Relaxed point defects in Ba2GeO4 (Pna21)

Each is one defect in a periodic cell, named by the atoms that it adds and removes. Nearby atoms may have rearranged, and its site needn't be the most stable one. Unless it was free, the lattice is the bulk crystal's, which may come from another functional.

One interstitial Cl atom (Ba32ClGe16O64, charge -1), loosely relaxed in r2SCAN:
113
Lattice="0 12.0311 0 0 6.0156 -10.448 -15.1847 0 0" pbc="T T T"
Ba -14.818 7.358 -10.445
Ge -11.238 7.49 -10.391
Ge -11.182 13.503 -10.377
Ge -3.584 13.577 -10.409
O -11.878 15.053 -9.853
O -4.246 6.063 -9.781
O -11.794 9.053 -9.763
O -4.335 12.115 -9.738
O -2.068 8.102 -9.505
O -4.059 14.928 -9.354
O -11.774 6.171 -9.341
Cl -4.69 9.033 -9.343
Ba -9.542 10.545 -9.18
O -11.676 12.245 -9.232
Ba -9.554 16.554 -9.247
Ba -1.933 16.568 -9.199
Ba -1.924 10.701 -9.145
Ba -5.715 4.687 -8.1
Ba -13.312 10.43 -8.079
Ba -13.337 16.473 -8.105
O -0.098 12.281 -8.035
Ba -5.952 11.057 -7.913
O -7.853 15.024 -7.911
O -0.223 6.222 -7.847
O -7.849 9.074 -7.757
O -8.105 6.167 -7.659
O -0.567 15.094 -7.496
O -0.456 9.156 -7.371
O -8.281 12.227 -7.308
Ba -3.052 7.644 -7.006
Ba -10.679 7.492 -6.944
Ge -7.368 7.608 -6.897
Ge -14.964 13.6 -6.921
Ba -3.113 13.647 -6.944
O -10.858 4.273 -6.792
O -3.254 4.916 -6.772
Ge -14.949 7.607 -6.839
O -3.324 10.922 -6.791
Ba -10.723 13.54 -6.842
Ge -7.476 13.738 -6.772
O -5.646 7.276 -6.722
O -13.2 7.811 -6.728
O -10.829 10.232 -6.743
O -5.726 13.465 -6.692
O -13.249 13.933 -6.709
O -0.592 13.249 -5.372
O -5.799 4.35 -5.318
O -13.374 4.831 -5.314
O -8.178 7.727 -5.293
O -13.348 10.833 -5.312
Ge -11.64 4.527 -5.201
Ge -4.059 4.59 -5.207
Ba -0.733 4.594 -5.224
Ba -8.329 4.736 -5.196
O -0.538 7.314 -5.247
O -5.794 10.373 -5.243
Ge -11.618 10.536 -5.17
Ge -4.038 10.572 -5.192
O -8.182 14.064 -5.172
Ba -8.375 10.499 -5.097
Ba -0.714 10.516 -5.055
O -3.335 3.048 -4.692
O -10.859 6.008 -4.578
O -3.286 9.068 -4.61
O -10.858 12.029 -4.541
O -11.271 3.16 -4.143
O -11.204 9.195 -4.091
O -3.576 11.9 -4.111
O -3.629 5.846 -4.048
Ba -13.245 7.38 -3.973
Ba -5.672 7.664 -3.999
Ba -13.308 13.384 -3.995
Ba -5.677 13.718 -3.93
Ba -1.861 13.676 -3.071
Ba -1.885 7.456 -2.875
Ba -9.529 7.543 -2.839
Ba -9.504 13.637 -2.834
O -7.315 5.915 -2.728
O -14.95 11.802 -2.616
O -7.247 12.014 -2.597
O -14.742 3.033 -2.528
O -7.286 9.091 -2.454
O -14.861 5.904 -2.433
O -14.565 9.027 -2.438
O -7.085 3.098 -2.132
Ba -12.174 4.354 -1.69
O -1.925 9.761 -1.674
Ge -0.281 10.387 -1.675
Ba -12.18 10.485 -1.689
Ge -7.833 10.596 -1.7
Ba -4.309 10.644 -1.721
O -11.995 1.272 -1.553
O -4.178 1.831 -1.55
O -1.998 4.285 -1.602
Ge -0.245 4.421 -1.649
O -9.607 4.462 -1.625
Ge -7.848 4.626 -1.623
Ba -4.562 4.611 -1.635
O -9.595 10.628 -1.606
O -11.938 7.123 -1.511
O -4.381 7.793 -1.548
O -1.949 12.287 -0.905
Ge -3.214 1.268 -0.136
O -14.708 10.526 -0.053
O -7.066 10.651 -0.083
Ba -6.895 1.397 -0.022
O -9.468 1.491 -0.014
O -14.661 4.413 -0.038
O -7.203 5.028 -0.01
O -1.849 7.267 -0.023
Ba -14.464 7.42 -0.047
O -9.427 7.61 -0.049
Ba -6.862 7.747 -0.001

One interstitial Cl atom (Ba32ClGe16O64, charge +1), loosely relaxed in r2SCAN:
113
Lattice="0 12.0311 0 0 6.0156 -10.448 -15.1847 0 0" pbc="T T T"
Ba -14.496 7.411 -10.437
Ge -3.516 7.584 -10.442
Ba -14.479 13.426 -10.436
Ge -11.209 13.397 -10.403
Ba -6.854 13.592 -10.414
Ge -3.586 13.597 -10.397
O -4.325 6.082 -9.921
O -11.956 14.92 -9.851
O -11.902 8.955 -9.812
O -4.33 12.088 -9.81
O -11.685 6.061 -9.467
O -4.028 8.893 -9.369
O -11.625 12.108 -9.272
O -4.062 14.931 -9.337
Ba -9.513 10.404 -9.157
Ba -1.928 10.659 -9.213
Ba -9.606 16.137 -9.21
Ba -1.932 16.664 -9.222
Cl -8.849 6.951 -9.104
Ba -13.329 10.416 -8.084
Ba -5.713 10.615 -8.071
Ba -13.329 16.437 -8.099
Ba -5.714 16.702 -8.129
O -0.253 6.142 -7.808
O -0.254 12.158 -7.813
O -8.107 12.109 -7.7
O -7.823 14.998 -7.684
O -0.531 9.026 -7.596
O -0.522 15.049 -7.612
O -8.127 6.121 -7.488
O -7.878 9.087 -7.42
Ba -3.066 13.64 -6.952
Ge -14.982 7.572 -6.877
Ba -3.062 7.657 -6.901
Ba -10.698 13.369 -6.854
Ge -7.363 13.494 -6.88
Ge -14.972 13.593 -6.896
O -10.84 4.175 -6.785
O -3.26 4.902 -6.802
O -5.616 7.308 -6.751
O -13.234 7.778 -6.771
O -10.857 10.2 -6.754
O -3.257 10.855 -6.776
O -5.617 13.266 -6.798
O -13.223 13.797 -6.799
Ba -10.731 7.451 -6.71
Ge -7.34 7.583 -6.703
O -5.769 4.339 -5.308
O -13.36 4.687 -5.288
O -0.566 7.401 -5.27
O -13.37 10.723 -5.271
O -0.559 13.425 -5.291
O -8.126 13.571 -5.26
Ge -11.62 4.424 -5.196
Ba -8.316 4.411 -5.161
Ge -4.024 4.581 -5.215
Ba -0.742 4.589 -5.22
O -5.759 10.355 -5.232
Ge -11.632 10.457 -5.165
Ge -4.014 10.582 -5.178
Ba -0.741 10.606 -5.202
O -8.101 7.506 -5.107
Ba -8.308 10.493 -5.107
O -3.279 3.061 -4.657
O -3.278 9.074 -4.581
O -10.888 5.905 -4.527
O -10.884 11.95 -4.548
O -11.151 3.071 -4.159
O -3.557 5.879 -4.103
O -11.176 9.099 -4.118
O -3.538 11.907 -4.107
Ba -5.628 13.653 -4.062
Ba -13.309 7.354 -3.96
Ba -13.298 13.394 -4.012
Ba -5.651 7.647 -3.918
Ba -1.878 7.601 -2.861
Ba -9.481 13.445 -2.926
Ba -1.864 13.63 -2.908
Ba -9.486 7.406 -2.813
O -7.287 3.145 -2.578
O -14.954 5.874 -2.556
O -14.939 11.886 -2.562
O -7.373 9.155 -2.538
O -14.683 2.989 -2.399
O -14.68 9 -2.385
O -7.09 12.028 -2.385
O -7.098 6.028 -2.318
Ba -12.124 4.36 -1.736
Ge -0.227 4.428 -1.65
Ba -4.48 4.68 -1.723
Ba -12.136 10.415 -1.692
Ge -0.235 10.447 -1.656
Ba -4.507 10.592 -1.731
O -11.962 1.206 -1.635
O -4.266 1.892 -1.601
Ge -7.815 4.557 -1.632
O -9.568 4.675 -1.561
O -1.982 10.238 -1.567
Ge -7.83 10.59 -1.611
O -1.976 4.232 -1.546
O -11.97 7.083 -1.54
O -4.354 7.84 -1.546
O -9.58 10.811 -1.514
Ba -6.602 1.675 -0.334
O -9.497 1.75 -0.215
O -1.793 1.281 -0.072
Ge -11.297 1.426 -0.018
O -7.062 4.361 -0.02
O -14.64 4.577 -0.043
O -1.846 7.331 -0.04
O -9.457 7.635 -0.034
O -7.067 10.39 -0.012
O -14.657 10.603 -0.045

One interstitial Cl atom (Ba32ClGe16O64, atomic moments summing to 0.9 μB), loosely relaxed in r2SCAN:
113
Lattice="0 12.0311 0 0 6.0156 -10.448 -15.1847 0 0" pbc="T T T"
Ba -14.612 7.383 -10.425
Ba -6.95 7.432 -10.429
Ge -11.244 7.493 -10.395
O -9.479 7.526 -10.441
O -7.182 11.021 -10.444
Ge -11.184 13.508 -10.388
Ge -3.601 13.588 -10.4
Ba -6.887 13.745 -10.431
O -4.274 5.979 -9.834
O -11.841 9.046 -9.78
O -4.268 12.069 -9.771
O -11.876 15.051 -9.843
O -2.022 8.018 -9.625
O -11.807 6.175 -9.356
Cl -4.611 8.986 -9.366
O -11.675 12.234 -9.26
O -4.134 14.899 -9.33
Ba -9.547 10.528 -9.182
Ba -1.895 10.701 -9.163
Ba -9.569 16.549 -9.231
Ba -1.936 16.497 -9.179
Ba -5.736 4.656 -8.072
Ba -13.307 10.446 -8.072
Ba -13.341 16.457 -8.09
O -0.13 12.279 -8.022
O -0.226 6.217 -7.865
Ba -5.931 11.032 -7.933
O -7.873 15.006 -7.9
O -7.811 9.041 -7.813
O -8.106 6.148 -7.642
O -0.562 15.096 -7.462
O -0.48 9.138 -7.417
O -8.265 12.2 -7.326
Ba -10.684 7.485 -6.939
Ge -14.957 7.603 -6.858
Ge -7.361 7.596 -6.904
Ba -3.035 7.617 -6.929
Ba -10.715 13.538 -6.856
Ge -14.966 13.594 -6.908
Ba -3.108 13.637 -6.916
O -10.861 4.28 -6.791
O -3.259 4.894 -6.78
O -3.319 10.897 -6.805
Ge -7.474 13.711 -6.778
O -5.634 7.269 -6.74
O -13.212 7.821 -6.733
O -10.828 10.22 -6.742
O -5.721 13.452 -6.709
O -13.242 13.901 -6.728
O -0.581 13.243 -5.352
O -5.78 4.364 -5.27
O -13.371 4.824 -5.297
O -0.563 7.334 -5.267
O -8.167 7.744 -5.302
O -13.349 10.825 -5.302
Ge -11.635 4.532 -5.197
Ge -4.036 4.591 -5.197
Ba -0.727 4.61 -5.187
Ba -8.331 4.716 -5.184
O -5.794 10.368 -5.242
Ge -11.617 10.532 -5.169
Ge -4.038 10.574 -5.202
O -8.176 14.033 -5.175
Ba -8.369 10.509 -5.107
Ba -0.711 10.517 -5.072
O -3.308 3.059 -4.655
O -10.864 6.018 -4.577
O -3.301 9.067 -4.603
O -10.851 12.027 -4.554
O -11.244 3.168 -4.143
O -3.569 5.878 -4.081
O -11.212 9.196 -4.082
O -3.586 11.91 -4.129
Ba -13.266 7.391 -3.981
Ba -5.687 7.636 -4.011
Ba -13.284 13.401 -4.005
Ba -5.683 13.724 -3.947
Ba -1.845 13.643 -3.065
Ba -1.9 7.554 -2.855
Ba -9.522 7.537 -2.85
Ba -9.502 13.628 -2.835
O -7.3 5.911 -2.712
O -14.884 11.854 -2.561
O -7.224 12.006 -2.57
O -14.75 3.035 -2.517
O -14.913 5.917 -2.464
O -14.694 9.021 -2.477
O -7.266 9.105 -2.432
O -7.075 3.087 -2.12
Ba -4.524 10.586 -1.777
Ba -12.162 4.377 -1.698
Ge -0.252 4.433 -1.653
Ba -4.555 4.629 -1.681
O -1.993 10.095 -1.698
Ge -0.252 10.43 -1.668
Ba -12.168 10.473 -1.698
Ge -7.858 10.6 -1.684
O -11.991 1.264 -1.559
O -4.16 1.75 -1.605
O -2.005 4.284 -1.564
O -9.597 4.466 -1.615
Ge -7.836 4.619 -1.612
O -9.613 10.651 -1.611
O -11.956 7.156 -1.523
O -4.387 7.8 -1.548
O -1.821 12.352 -0.715
Ge -3.318 1.24 -0.134
O -9.431 7.62 -0.07
O -7.092 10.653 -0.066
O -14.653 4.456 -0.048
Ba -14.457 7.417 -0.039
O -1.844 7.431 -0.031
O -14.689 10.48 -0.048
